Relaxed structures: amorphous Al0.9Mg0.1O1.05N0.26 on GaN

The learned potential PET-MAD made the insulator by melting and quenching. DFT then relaxed each cell, the stacks only partly.

A periodic stack with two interfaces, and hydrogen caps where the channel is cut (Al53Ga120H18Mg6N137O69), relaxed in r2SCAN:
403
Lattice="9.5674 5.5237 0 -9.5674 5.5237 0 0 0 46.0011" pbc="T T T"
Ga 3.23 5.542 0.026
Ga 6.372 5.453 0.027
Ga -4.789 2.764 0.052
Ga -6.402 5.495 0.108
Ga 0.004 11.008 0.136
N -1.608 4.541 0.516
N 0.005 1.831 0.634
N 1.619 4.576 0.583
N -6.395 7.347 0.615
N -0.009 7.311 0.615
N 6.358 7.338 0.634
N -3.21 7.405 0.606
N -4.8 4.591 0.708
N 4.753 4.569 0.687
N 3.181 7.368 0.672
N -1.573 10.096 0.72
N 1.589 10.072 0.689
Ga -1.598 4.592 2.547
Ga 0.001 1.848 2.592
Ga 3.191 1.848 2.582
Ga -4.785 4.6 2.623
Ga 1.602 4.601 2.57
Ga 4.781 4.597 2.602
Ga -3.195 7.381 2.567
Ga -0.001 7.362 2.575
Ga 3.187 7.369 2.606
Ga 6.376 7.362 2.585
Ga -1.596 10.119 2.626
Ga 1.594 10.114 2.624
N 0 0 3.237
N -4.784 2.762 3.237
N -1.595 2.762 3.237
N 1.595 2.762 3.237
N 4.784 2.762 3.237
N -6.378 5.524 3.237
N -3.189 5.524 3.237
N 0 5.524 3.237
N 3.189 5.524 3.237
N 6.378 5.524 3.237
N -1.595 8.286 3.237
N 1.595 8.286 3.237
Ga 0 0 5.194
Ga -4.784 2.762 5.194
Ga -1.595 2.762 5.194
Ga 1.595 2.762 5.194
Ga 4.784 2.762 5.194
Ga -6.378 5.524 5.194
Ga -3.189 5.524 5.194
Ga 0 5.524 5.194
Ga 3.189 5.524 5.194
Ga 6.378 5.524 5.194
Ga -1.595 8.286 5.194
Ga 1.595 8.286 5.194
N -3.189 1.841 5.835
N 0 1.841 5.835
N 3.189 1.841 5.835
N -7.973 4.603 5.835
N -4.784 4.603 5.835
N -1.595 4.603 5.835
N 1.595 4.603 5.835
N 4.784 4.603 5.835
N 7.973 4.603 5.835
N -3.189 7.365 5.835
N 0 7.365 5.835
N 3.189 7.365 5.835
Ga -3.189 1.841 7.792
Ga 0 1.841 7.792
Ga 3.189 1.841 7.792
Ga -7.973 4.603 7.792
Ga -4.784 4.603 7.792
Ga -1.595 4.603 7.792
Ga 1.595 4.603 7.792
Ga 4.784 4.603 7.792
Ga 7.973 4.603 7.792
Ga -3.189 7.365 7.792
Ga 0 7.365 7.792
Ga 3.189 7.365 7.792
N 0 0 8.432
N -4.784 2.762 8.432
N -1.595 2.762 8.432
N 1.595 2.762 8.432
N 4.784 2.762 8.432
N -6.378 5.524 8.432
N -3.189 5.524 8.432
N 0 5.524 8.432
N 3.189 5.524 8.432
N 6.378 5.524 8.432
N -1.595 8.286 8.432
N 1.595 8.286 8.432
Ga 0 0 10.389
Ga -4.784 2.762 10.389
Ga -1.595 2.762 10.389
Ga 1.595 2.762 10.389
Ga 4.784 2.762 10.389
Ga -6.378 5.524 10.389
Ga -3.189 5.524 10.389
Ga 0 5.524 10.389
Ga 3.189 5.524 10.389
Ga 6.378 5.524 10.389
Ga -1.595 8.286 10.389
Ga 1.595 8.286 10.389
N -3.189 1.841 11.029
N 0 1.841 11.029
N 3.189 1.841 11.029
N -7.973 4.603 11.029
N -4.784 4.603 11.029
N -1.595 4.603 11.029
N 1.595 4.603 11.029
N 4.784 4.603 11.029
N 7.973 4.603 11.029
N -3.189 7.365 11.029
N 0 7.365 11.029
N 3.189 7.365 11.029
H -3.189 1.841 12.049
H 0 1.841 12.049
H 3.189 1.841 12.049
H -7.973 4.603 12.049
H -1.595 4.603 12.049
H 4.784 4.603 12.049
H -3.189 7.365 12.049
H 0 7.365 12.049
H 3.189 7.365 12.049
H -3.189 1.841 16.009
H 0 1.841 16.009
H 3.189 1.841 16.009
H -7.973 4.603 16.009
H -1.595 4.603 16.009
H 4.784 4.603 16.009
H -3.189 7.365 16.009
H 0 7.365 16.009
H 3.189 7.365 16.009
N -3.189 1.841 17.029
N 0 1.841 17.029
N 3.189 1.841 17.029
N -7.973 4.603 17.029
N -4.784 4.603 17.029
N -1.595 4.603 17.029
N 1.595 4.603 17.029
N 4.784 4.603 17.029
N 7.973 4.603 17.029
N -3.189 7.365 17.029
N 0 7.365 17.029
N 3.189 7.365 17.029
Ga 0 0 17.669
Ga -4.784 2.762 17.669
Ga -1.595 2.762 17.669
Ga 1.595 2.762 17.669
Ga 4.784 2.762 17.669
Ga -6.378 5.524 17.669
Ga -3.189 5.524 17.669
Ga 0 5.524 17.669
Ga 3.189 5.524 17.669
Ga 6.378 5.524 17.669
Ga -1.595 8.286 17.669
Ga 1.595 8.286 17.669
N 0 0 19.626
N -4.784 2.762 19.626
N -1.595 2.762 19.626
N 1.595 2.762 19.626
N 4.784 2.762 19.626
N -6.378 5.524 19.626
N -3.189 5.524 19.626
N 0 5.524 19.626
N 3.189 5.524 19.626
N 6.378 5.524 19.626
N -1.595 8.286 19.626
N 1.595 8.286 19.626
Ga -3.189 1.841 20.266
Ga 0 1.841 20.266
Ga 3.189 1.841 20.266
Ga -7.973 4.603 20.266
Ga -4.784 4.603 20.266
Ga -1.595 4.603 20.266
Ga 1.595 4.603 20.266
Ga 4.784 4.603 20.266
Ga 7.973 4.603 20.266
Ga -3.189 7.365 20.266
Ga 0 7.365 20.266
Ga 3.189 7.365 20.266
N -3.189 1.841 22.223
N 0 1.841 22.223
N 3.189 1.841 22.223
N -7.973 4.603 22.223
N -4.784 4.603 22.223
N -1.595 4.603 22.223
N 1.595 4.603 22.223
N 4.784 4.603 22.223
N 7.973 4.603 22.223
N -3.189 7.365 22.223
N 0 7.365 22.223
N 3.189 7.365 22.223
Ga 0 0 22.863
Ga -4.784 2.762 22.863
Ga -1.595 2.762 22.863
Ga 1.595 2.762 22.863
Ga 4.784 2.762 22.863
Ga -6.378 5.524 22.863
Ga -3.189 5.524 22.863
Ga 0 5.524 22.863
Ga 3.189 5.524 22.863
Ga 6.378 5.524 22.863
Ga -1.595 8.286 22.863
Ga 1.595 8.286 22.863
N 0 0 24.82
N -4.784 2.762 24.82
N -1.595 2.762 24.82
N 1.595 2.762 24.82
N 4.784 2.762 24.82
N -6.378 5.524 24.82
N -3.189 5.524 24.82
N 0 5.524 24.82
N 3.189 5.524 24.82
N 6.378 5.524 24.82
N -1.595 8.286 24.82
N 1.595 8.286 24.82
Ga -0.01 1.844 25.438
Ga 4.778 4.601 25.44
Ga -1.589 10.128 25.424
Ga -3.195 1.855 25.463
Ga -7.951 4.602 25.528
Ga -4.774 4.611 25.51
Ga -1.595 4.618 25.484
Ga 1.585 4.615 25.45
Ga -6.374 7.344 25.469
Ga -3.189 7.366 25.475
Ga 0.009 7.377 25.48
Ga 3.19 7.371 25.464
N 7.993 4.644 27.348
N -3.188 1.874 27.414
N -0.029 1.869 27.386
N -4.712 4.626 27.442
N 1.563 4.635 27.415
N 4.764 4.615 27.387
N -1.566 4.654 27.443
N -6.389 7.341 27.402
N -3.185 7.424 27.431
N 0.009 7.424 27.426
N 3.199 7.359 27.395
N -7.929 4.619 27.521
Ga 1.586 2.761 27.907
Ga 6.385 5.538 27.943
Ga 0.014 0.02 27.993
Ga -1.619 2.811 28.025
Ga 4.757 2.776 28.01
Ga 3.174 5.526 27.979
Ga -1.584 8.365 28.004
Ga -4.797 2.791 28.078
Ga -0.002 5.6 28.098
Ga -3.143 5.593 28.17
Ga 1.636 8.287 28.173
Ga -6.296 5.521 28.299
O -0.361 0.307 29.822
O 1.467 2.744 29.793
O 6.379 5.375 29.76
O 4.45 2.678 29.853
O -1.461 2.956 29.931
O 3.051 5.224 29.941
O 1.937 7.99 29.941
O 4.694 8.077 29.897
O -1.458 8.644 29.899
N -2.774 5.91 30.048
O 0.089 6.039 29.965
N -5.821 5.421 30.084
Al -0.016 1.951 30.453
Al 2.977 3.41 30.529
Al 7.855 4.818 30.55
Mg 4.869 6.249 30.589
Al 1.739 6.431 30.683
Al -4.548 6.595 30.713
Al -1.348 7.014 30.665
Al -2.309 4.274 30.932
Al -5.544 3.856 30.996
O -3.853 4.048 31.822
O -0.995 4.467 32.127
O 0.218 1.787 32.151
O 2.817 3.151 32.225
O 7.732 5.263 32.195
O 5.018 6.404 32.438
N -4.394 7.109 32.416
N 1.877 6.047 32.457
N -1.192 7.177 32.498
O 3.08 9.042 32.47
Al 0.06 5.805 32.984
Al 6.636 6.315 33.073
O -2.267 2.472 33.203
Al -0.559 3.036 33.222
Al 2.409 4.469 33.346
Al -2.91 6.894 33.346
Mg 3.54 7.315 33.374
Al 0.576 0.636 33.508
Al -3.51 3.699 33.538
Al -5.809 7.505 33.453
N -7.159 6.134 33.923
Al 2.282 9.722 33.901
Al -0.808 8.37 33.975
N 0.637 4.24 34.109
N 0.328 9.899 34.205
O -3.1 5.293 34.328
O -4.521 2.742 34.541
N 3.855 3.965 34.52
O -2.6 8.326 34.48
O -0.269 1.747 34.597
O 6.5 5.567 34.67
O -0.055 6.926 34.799
Al 5.682 3.971 35.031
O 2.659 8.368 35.086
O -5.086 6.93 35.322
Al 0.23 5.363 35.548
Al -6.838 6.649 35.739
Al 0.227 2.91 35.822
Al -3.96 5.678 35.868
Al 2.911 4.139 36.137
Al 4.249 8.329 36.132
Al 0.271 10.374 36.063
O 1.847 5.643 36.25
Al 6.78 6.04 36.319
N 1.896 2.585 36.384
N -0.804 4.235 36.521
Mg 1.405 7.628 36.462
O -4.996 4.463 36.619
O -7.663 5.322 36.695
O 6.093 4.433 36.838
O 8.561 6 36.784
O -0.081 8.9 36.907
O 5.698 7.318 37
O -2.929 6.058 37.25
O 2.96 8.365 37.728
N 3.446 4.447 37.83
Al -1.292 5.382 37.828
Al -6.282 4.86 37.857
O 0.262 6.32 38.125
O -5.609 6.565 38.105
Al 1.819 5.25 38.336
Mg 2.607 2.598 38.355
Al 5.104 4.514 38.382
Al -0.803 8.712 38.473
Al -0.78 0.72 38.55
Al -3.747 7.011 38.554
Al 6.048 7.501 38.767
O -1.769 2.072 38.951
O -1.926 7.503 38.977
O 1.236 3.793 39.137
O -1.34 10.236 39.181
O -4.321 8.541 39.4
N 5.438 5.938 39.546
Al 2.374 8.239 39.492
O -6.67 4.503 39.589
O -1.459 4.873 39.594
O 2.388 6.405 39.638
O 0.516 0.836 39.727
O -4.011 3.375 39.745
O 0.586 8.669 39.738
Mg -0.298 3.12 39.934
O -3.945 6.155 40.147
Mg -0.377 6.672 40.068
Al -3.005 4.738 40.365
Al 0.018 10.339 40.608
Al 3.81 5.944 40.681
Al -4.452 7.654 40.946
Al -6.6 5.447 41.071
Al 6.475 5.522 41.065
Al -4.461 2.965 41.465
O -6.12 7.172 41.589
N 3.597 7.496 41.616
O 4.883 4.921 41.786
O -8.147 4.96 41.843
O 6.57 7.178 41.806
O -0.394 3.369 41.949
N 8.089 4.8 41.863
O -0.558 7.337 41.909
O -3.016 4.116 42.027
O -5.402 4.547 41.967
O 2.323 4.229 42.188
O -3.432 8.088 42.202
Al -1.836 8.534 42.483
Al -1.939 2.861 42.554
Al 2.949 2.763 42.939
Al 0.802 4.077 43.007
Al 3.287 7.484 43.4
Al 4.889 4.755 43.531
Al 8.007 5.73 43.516
Al 0.136 7.186 43.498
Al 1.482 10.071 43.548
Al -4.964 4.773 43.621
O 0.256 5.473 44.046
N 1.631 8.218 44.008
O -1.591 2.066 44.093
O 1.492 2.735 44.061
O 4.206 3.187 44.14
O -5.005 3.037 44.189
N 6.503 5.069 44.243
O -6.6 5.337 44.233
O 3.63 5.913 44.219
O -1.254 8.092 44.17
O -3.707 5.69 44.285
O 0.04 10.831 44.273
Ga -1.614 2.641 45.922
Ga 1.591 2.722 45.936
Ga 4.74 2.766 45.928
Ga -3.232 5.549 45.995
Ga 0.012 5.467 45.985
Ga 1.594 8.244 45.98
Ga -1.607 8.304 45.974

A periodic stack with two interfaces, and hydrogen caps where the channel is cut (Al53Ga120H18Mg6N137O69), relaxed in r2SCAN:
403
Lattice="9.5674 5.5237 0 -9.5674 5.5237 0 0 0 46.4022" pbc="T T T"
Ga 1.629 2.691 0.117
Ga -1.563 2.775 0.14
Ga -3.161 5.489 0.066
Ga 3.164 5.466 0.052
Ga 6.37 5.526 0.068
Ga -1.511 8.223 0.056
N -7.922 4.591 0.539
N -1.547 10.122 0.55
N -3.184 1.838 0.618
N -6.31 7.295 0.599
N 0.07 7.328 0.632
N 0.011 1.771 0.673
N -4.692 4.53 0.727
N 1.613 4.546 0.696
N -1.525 4.619 0.692
N 4.789 4.562 0.656
N 3.184 7.322 0.656
N -3.132 7.351 0.662
Ga -7.961 4.606 2.529
Ga 0.001 1.824 2.611
Ga -3.201 1.851 2.588
Ga -4.775 4.593 2.613
Ga -1.586 4.616 2.611
Ga 1.591 4.603 2.617
Ga 4.777 4.594 2.601
Ga -6.36 7.345 2.567
Ga -3.185 7.361 2.602
Ga 0.017 7.356 2.587
Ga 3.186 7.365 2.591
Ga -1.58 10.132 2.564
N 0 0 3.237
N -4.784 2.762 3.237
N -1.595 2.762 3.237
N 1.595 2.762 3.237
N 4.784 2.762 3.237
N -6.378 5.524 3.237
N -3.189 5.524 3.237
N 0 5.524 3.237
N 3.189 5.524 3.237
N 6.378 5.524 3.237
N -1.595 8.286 3.237
N 1.595 8.286 3.237
Ga 0 0 5.194
Ga -4.784 2.762 5.194
Ga -1.595 2.762 5.194
Ga 1.595 2.762 5.194
Ga 4.784 2.762 5.194
Ga -6.378 5.524 5.194
Ga -3.189 5.524 5.194
Ga 0 5.524 5.194
Ga 3.189 5.524 5.194
Ga 6.378 5.524 5.194
Ga -1.595 8.286 5.194
Ga 1.595 8.286 5.194
N -3.189 1.841 5.835
N 0 1.841 5.835
N 3.189 1.841 5.835
N -7.973 4.603 5.835
N -4.784 4.603 5.835
N -1.595 4.603 5.835
N 1.595 4.603 5.835
N 4.784 4.603 5.835
N 7.973 4.603 5.835
N -3.189 7.365 5.835
N 0 7.365 5.835
N 3.189 7.365 5.835
Ga -3.189 1.841 7.792
Ga 0 1.841 7.792
Ga 3.189 1.841 7.792
Ga -7.973 4.603 7.792
Ga -4.784 4.603 7.792
Ga -1.595 4.603 7.792
Ga 1.595 4.603 7.792
Ga 4.784 4.603 7.792
Ga 7.973 4.603 7.792
Ga -3.189 7.365 7.792
Ga 0 7.365 7.792
Ga 3.189 7.365 7.792
N 0 0 8.432
N -4.784 2.762 8.432
N -1.595 2.762 8.432
N 1.595 2.762 8.432
N 4.784 2.762 8.432
N -6.378 5.524 8.432
N -3.189 5.524 8.432
N 0 5.524 8.432
N 3.189 5.524 8.432
N 6.378 5.524 8.432
N -1.595 8.286 8.432
N 1.595 8.286 8.432
Ga 0 0 10.389
Ga -4.784 2.762 10.389
Ga -1.595 2.762 10.389
Ga 1.595 2.762 10.389
Ga 4.784 2.762 10.389
Ga -6.378 5.524 10.389
Ga -3.189 5.524 10.389
Ga 0 5.524 10.389
Ga 3.189 5.524 10.389
Ga 6.378 5.524 10.389
Ga -1.595 8.286 10.389
Ga 1.595 8.286 10.389
N -3.189 1.841 11.029
N 0 1.841 11.029
N 3.189 1.841 11.029
N -7.973 4.603 11.029
N -4.784 4.603 11.029
N -1.595 4.603 11.029
N 1.595 4.603 11.029
N 4.784 4.603 11.029
N 7.973 4.603 11.029
N -3.189 7.365 11.029
N 0 7.365 11.029
N 3.189 7.365 11.029
H -3.189 1.841 12.049
H 0 1.841 12.049
H 3.189 1.841 12.049
H -7.973 4.603 12.049
H -1.595 4.603 12.049
H 4.784 4.603 12.049
H -3.189 7.365 12.049
H 0 7.365 12.049
H 3.189 7.365 12.049
H -3.189 1.841 16.009
H 0 1.841 16.009
H 3.189 1.841 16.009
H -7.973 4.603 16.009
H -1.595 4.603 16.009
H 4.784 4.603 16.009
H -3.189 7.365 16.009
H 0 7.365 16.009
H 3.189 7.365 16.009
N -3.189 1.841 17.029
N 0 1.841 17.029
N 3.189 1.841 17.029
N -7.973 4.603 17.029
N -4.784 4.603 17.029
N -1.595 4.603 17.029
N 1.595 4.603 17.029
N 4.784 4.603 17.029
N 7.973 4.603 17.029
N -3.189 7.365 17.029
N 0 7.365 17.029
N 3.189 7.365 17.029
Ga 0 0 17.669
Ga -4.784 2.762 17.669
Ga -1.595 2.762 17.669
Ga 1.595 2.762 17.669
Ga 4.784 2.762 17.669
Ga -6.378 5.524 17.669
Ga -3.189 5.524 17.669
Ga 0 5.524 17.669
Ga 3.189 5.524 17.669
Ga 6.378 5.524 17.669
Ga -1.595 8.286 17.669
Ga 1.595 8.286 17.669
N 0 0 19.626
N -4.784 2.762 19.626
N -1.595 2.762 19.626
N 1.595 2.762 19.626
N 4.784 2.762 19.626
N -6.378 5.524 19.626
N -3.189 5.524 19.626
N 0 5.524 19.626
N 3.189 5.524 19.626
N 6.378 5.524 19.626
N -1.595 8.286 19.626
N 1.595 8.286 19.626
Ga -3.189 1.841 20.266
Ga 0 1.841 20.266
Ga 3.189 1.841 20.266
Ga -7.973 4.603 20.266
Ga -4.784 4.603 20.266
Ga -1.595 4.603 20.266
Ga 1.595 4.603 20.266
Ga 4.784 4.603 20.266
Ga 7.973 4.603 20.266
Ga -3.189 7.365 20.266
Ga 0 7.365 20.266
Ga 3.189 7.365 20.266
N -3.189 1.841 22.223
N 0 1.841 22.223
N 3.189 1.841 22.223
N -7.973 4.603 22.223
N -4.784 4.603 22.223
N -1.595 4.603 22.223
N 1.595 4.603 22.223
N 4.784 4.603 22.223
N 7.973 4.603 22.223
N -3.189 7.365 22.223
N 0 7.365 22.223
N 3.189 7.365 22.223
Ga 0 0 22.863
Ga -4.784 2.762 22.863
Ga -1.595 2.762 22.863
Ga 1.595 2.762 22.863
Ga 4.784 2.762 22.863
Ga -6.378 5.524 22.863
Ga -3.189 5.524 22.863
Ga 0 5.524 22.863
Ga 3.189 5.524 22.863
Ga 6.378 5.524 22.863
Ga -1.595 8.286 22.863
Ga 1.595 8.286 22.863
N 0 0 24.82
N -4.784 2.762 24.82
N -1.595 2.762 24.82
N 1.595 2.762 24.82
N 4.784 2.762 24.82
N -6.378 5.524 24.82
N -3.189 5.524 24.82
N 0 5.524 24.82
N 3.189 5.524 24.82
N 6.378 5.524 24.82
N -1.595 8.286 24.82
N 1.595 8.286 24.82
Ga 7.975 4.632 25.423
Ga 0.003 7.366 25.424
Ga 3.193 7.377 25.434
Ga -0.009 1.849 25.487
Ga 3.187 1.856 25.481
Ga -7.974 4.608 25.465
Ga -4.787 4.618 25.452
Ga -1.619 4.588 25.486
Ga 1.592 4.605 25.463
Ga 4.795 4.597 25.487
Ga 6.37 7.349 25.502
Ga -3.218 7.364 25.463
N 3.138 1.92 27.41
N 4.77 4.608 27.421
N -4.801 4.693 27.371
N 1.547 4.673 27.43
N 7.985 4.664 27.356
N -0.065 7.388 27.395
N 3.173 7.435 27.359
N 1.567 10.133 27.399
N -0.051 1.88 27.457
N -1.691 4.574 27.458
N 6.312 7.312 27.458
N -3.251 7.423 27.463
Ga -1.65 8.369 27.776
Ga 3.204 5.603 27.944
Ga -4.806 2.838 27.994
Ga -0.095 5.543 28.006
Ga -6.416 5.58 28.046
Ga 1.557 8.291 28.01
Ga -0.008 0.016 28.069
Ga -1.69 2.71 28.132
Ga 1.544 2.835 28.058
Ga -3.244 5.575 28.11
Ga 4.693 2.831 28.221
Ga 6.359 5.441 28.232
O -4.812 3.344 29.768
O -0.439 5.588 29.808
O 3.32 5.736 29.766
O 1.594 8.094 29.838
O 0.163 0.107 29.918
N -6.487 5.737 29.911
O -2.039 2.466 29.989
O 1.417 2.865 29.97
N 6.816 4.892 29.97
O -3.311 5.969 30.012
N 4.531 2.866 30.159
Al 1.557 1.081 30.467
Mg -6.518 3.788 30.649
Al -4.989 6.553 30.669
Al 3.319 4.253 30.839
Al -3.509 3.084 30.864
Al 2.217 6.754 30.859
Al 7.268 6.342 30.983
Al -1.816 6.48 30.965
Al 0.223 4.396 31.079
Al 5.941 3.751 31.191
Mg -0.593 9.781 31.316
O 1.762 5.095 31.466
O 5.761 7.043 31.543
N -2.109 8.156 31.751
O -0.326 3.048 32.148
O -0.965 5.441 32.079
N 3.032 7.805 32.127
O -8.075 6.381 32.21
O -3.188 3.963 32.328
N 4.426 4.658 32.273
O -5.187 6.059 32.325
N 8.147 5.832 32.488
Al 4.454 6.608 32.61
O 0.423 8.923 32.836
Al -0.026 1.462 32.893
Al -1.565 4.083 32.964
Al -6.64 6.346 33.354
Al -1.152 8.241 33.454
Al 2.137 8.732 33.524
Mg -4.534 4.61 33.598
O 2.848 2.453 33.836
Al 3.463 4.031 33.813
O 4.643 7.051 34.258
N -6.551 4.804 34.416
Al 7.87 5.695 34.36
O -0.905 6.778 34.421
O -0.294 1.323 34.609
O -1.256 3.957 34.614
N 2.178 5.19 34.728
O -1.813 9.438 34.717
Al 0.775 6.43 34.979
O 1.663 7.936 35.018
O 4.599 4.42 35.148
O -3.587 5.367 35.123
Al 3.747 6.058 35.334
Al -1.767 5.483 35.741
Al -1.148 2.621 35.82
O 7.171 6.657 35.754
Mg 1.599 9.717 36.046
Al -5.063 5.637 36.084
Al 1.429 4.247 36.225
O 0.147 5.499 36.353
O -5.104 7.276 36.546
Al -1.96 8.858 36.474
O 0.509 2.751 36.638
Al 4.551 3.45 36.627
O -2.044 3.978 36.86
O -2.114 7.06 36.859
O 4.255 6.544 36.979
O -0.311 9.222 36.977
Al 6.046 6.19 37.051
O 2.907 3.953 37.261
N 6.149 4.282 37.391
O -5.051 4.419 37.435
O -7.501 5.728 37.42
O 2.194 8.531 37.671
Al 1.098 1.623 37.909
Al -3.394 3.876 37.951
O -3.139 2.05 38.163
Al 3.168 7.159 38.26
Al 0.497 8.53 38.35
Al -6.682 4.566 38.542
Al -2.111 6.764 38.605
O -0.369 0.997 38.679
O 2.014 5.958 38.765
Al 2.572 4.271 39.008
O -3.025 5.232 39.134
O -0.463 7.282 39.198
O 1.688 2.701 39.258
Al 6.098 4.036 39.293
Al -1.987 1.584 39.438
O 1.076 9.729 39.517
N -3.163 7.778 39.722
O 3.73 7.927 39.702
O 4.284 4.365 39.788
O -5.816 5.423 39.876
N 7.394 5.276 39.986
Al -0.162 10.856 40.062
Al -4.176 6.29 40.189
O -0.963 2.899 40.338
Mg 0.789 6.285 40.432
O -3.27 2.1 40.744
Al 0.767 2.761 40.85
O 1.851 4.618 40.864
Al 4.625 7.758 41.17
Mg -1.619 8.165 41.235
O 0.776 0.944 41.271
Al 3.576 4.686 41.384
Al -6.023 5.047 41.61
Al -2.054 2.848 41.737
Al 7.315 5.272 41.838
O -0.635 9.923 41.827
O -0.11 7.112 42.033
O 4.239 6.17 42.137
N -4.662 6.345 42.053
N -5.103 3.596 42.318
N 6.32 3.724 42.325
O -2.37 4.351 42.532
O -7.443 4.485 42.5
O -1.631 1.333 42.647
O 0.44 3.256 42.596
O 3.331 3.476 42.635
Al -8.937 5.271 42.648
Al -4.724 8.039 42.793
Al -4.141 4.957 43.357
Al 1.751 4.114 43.717
Al 3.184 8.996 43.726
Al -0.169 2.044 43.828
Al 0.139 7.283 43.754
Al 4.535 6.034 43.924
Al -1.419 4.66 43.976
Al -2.859 9.174 44.078
O 0.19 0.33 44.316
N 0.191 5.496 44.401
O 1.6 8.169 44.43
O -1.328 8.317 44.544
N -5.652 4.909 44.579
O 3.094 5.168 44.571
O 6.098 5.305 44.603
O -2.876 5.436 44.647
O 4.401 7.638 44.601
O -4.278 8.181 44.569
O 1.412 2.7 44.717
O -1.344 3.017 44.721
Ga -6.221 5.446 46.225
Ga -9.485 5.516 46.273
Ga 0.082 5.477 46.343
Ga 4.758 8.274 46.338
Ga -4.736 8.234 46.389
Ga 1.642 8.257 46.351
